Relaxed structures: I4/mmm Ba4As2O(001) on P63mc CdSe(11-20)

2 cells of Ba4As2O(001) on 1 of CdSe(11-20), with [110] along [0001]; the film is strained by +3.2% and −3.0% in the plane and +0.1% along its normal. The learned potential PET-MAD placed the film on the substrate, for up to three pairs of terminations. DFT then relaxed up to 6 Å on each side of the interface, with the rest of the substrate held and the rest of the film rigid, and the same atoms of each slab alone.

The interface (12 As, 24 Ba, 22 Cd, 6 O and 22 Se atoms), relaxed in r2SCAN+rVV10:
86
Lattice="7.0487 0 0 0 7.4971 0 0 0 60.48" pbc="T T F"
Se 0.739 2.359 6.603
Se 4.264 5.131 6.603
Cd 3.142 2.926 7.299
Cd 6.669 4.565 7.298
Cd 7.027 1.241 8.844
Cd 3.5 6.252 8.844
Se 4.348 1.275 8.939
Se 0.823 6.218 8.938
Se 0.837 2.482 11.052
Cd 3.493 2.511 11.119
Se 4.361 5.013 11.053
Cd 7.017 4.984 11.119
Se 4.394 1.25 13.239
Cd 7.047 1.25 13.239
Se 0.87 6.248 13.239
Cd 3.523 6.248 13.239
Se 0.87 2.499 15.403
Cd 3.523 2.499 15.403
Se 4.394 4.998 15.403
Cd 7.047 4.998 15.403
Se 4.394 1.25 17.568
Cd 7.047 1.25 17.568
Se 0.87 6.248 17.568
Cd 3.523 6.248 17.568
Se 0.87 2.499 19.732
Cd 3.523 2.499 19.732
Se 4.394 4.998 19.732
Cd 7.047 4.998 19.732
Se 4.394 1.25 21.896
Cd 7.047 1.25 21.896
Se 0.87 6.248 21.896
Cd 3.523 6.248 21.896
Se 0.942 2.579 23.947
Se 4.467 4.918 23.946
Cd 3.585 2.422 24.154
Cd 0.061 5.075 24.154
Cd 0.011 1.327 26.038
Cd 3.534 6.171 26.034
Se 4.446 1.13 26.322
Se 0.922 6.367 26.322
Se 1.123 2.848 27.875
Se 4.648 4.649 27.87
Cd 3.593 2.301 28.604
Cd 0.067 5.198 28.604
Ba 0.03 1.618 30.404
Ba 3.551 5.881 30.396
As 3.68 1.745 31.192
As 0.155 5.752 31.191
Ba 1.908 3.741 33.458
Ba 5.431 3.758 33.457
Ba 1.915 0.01 33.587
Ba 5.439 7.488 33.587
O 0.137 1.89 33.711
O 3.661 5.61 33.717
As 3.67 1.874 35.804
As 0.146 5.623 35.804
Ba 0.144 1.876 36.486
Ba 3.668 5.625 36.486
Ba 3.667 1.877 39.071
Ba 0.143 5.625 39.071
As 0.141 1.876 39.754
As 3.666 5.625 39.754
Ba 1.907 0.002 42.094
Ba 5.431 0.002 42.094
O 3.67 1.877 42.093
Ba 1.907 3.751 42.094
Ba 5.432 3.751 42.094
O 0.145 5.626 42.093
As 0.146 1.874 44.435
As 3.67 5.623 44.435
Ba 3.668 1.876 45.117
Ba 0.144 5.625 45.117
Ba 0.143 1.877 47.701
Ba 3.667 5.625 47.701
As 3.666 1.876 48.385
As 0.141 5.625 48.385
Ba 1.907 0.005 50.869
Ba 5.437 0 50.869
Ba 1.913 3.749 50.869
Ba 5.431 3.754 50.869
O 0.15 1.881 51.274
O 3.675 5.63 51.274
As 3.671 1.86 53.11
As 0.147 5.609 53.11
Ba 0.143 1.9 53.842
Ba 3.667 5.649 53.842

The strained slab of I4/mmm Ba4As2O(001) alone (12 As, 24 Ba and 6 O atoms), relaxed in r2SCAN+rVV10:
42
Lattice="7.0487 0 0 0 7.4971 0 0 0 38.4" pbc="T T F"
Ba 0.145 1.807 7.507
Ba 3.665 5.701 7.508
As 3.663 1.833 8.142
As 0.138 5.663 8.141
O 0.14 1.874 10.056
O 3.663 5.631 10.058
Ba 2.023 0.144 10.45
Ba 5.293 3.604 10.386
Ba 1.77 3.898 10.39
Ba 5.549 7.358 10.445
As 3.67 1.877 12.906
As 0.146 5.625 12.906
Ba 0.144 1.879 13.588
Ba 3.668 5.628 13.588
Ba 3.668 1.88 16.173
Ba 0.143 5.628 16.173
As 0.141 1.879 16.856
As 3.666 5.628 16.856
Ba 1.907 0.005 19.196
Ba 5.431 0.005 19.196
O 3.67 1.88 19.195
Ba 1.907 3.753 19.196
Ba 5.432 3.754 19.196
O 0.145 5.629 19.195
As 0.146 1.877 21.537
As 3.67 5.625 21.537
Ba 3.668 1.879 22.219
Ba 0.144 5.628 22.219
Ba 0.143 1.88 24.803
Ba 3.668 5.628 24.803
As 3.666 1.879 25.486
As 0.141 5.628 25.486
Ba 1.907 0.008 27.971
Ba 5.437 0.003 27.971
Ba 1.913 3.752 27.971
Ba 5.432 3.756 27.971
O 0.151 1.884 28.376
O 3.675 5.633 28.376
As 3.672 1.863 30.212
As 0.147 5.611 30.212
Ba 0.143 1.903 30.944
Ba 3.667 5.652 30.944
